Relaxed crystal structures

MnTcO3 (Pnma), relaxed in HSE06:
{"group": "Pnma", "cell": {"a": 5.343, "b": 7.594, "c": 5.246}, "sites": [["Tc", "4a", 0, 0, 0], ["Mn", "4c", 0.0537, 0.25, 0.4894], ["O", "4c", 0.4388, 0.25, 0.6226], ["O", "8d", 0.3099, 0.0645, 0.186]]}
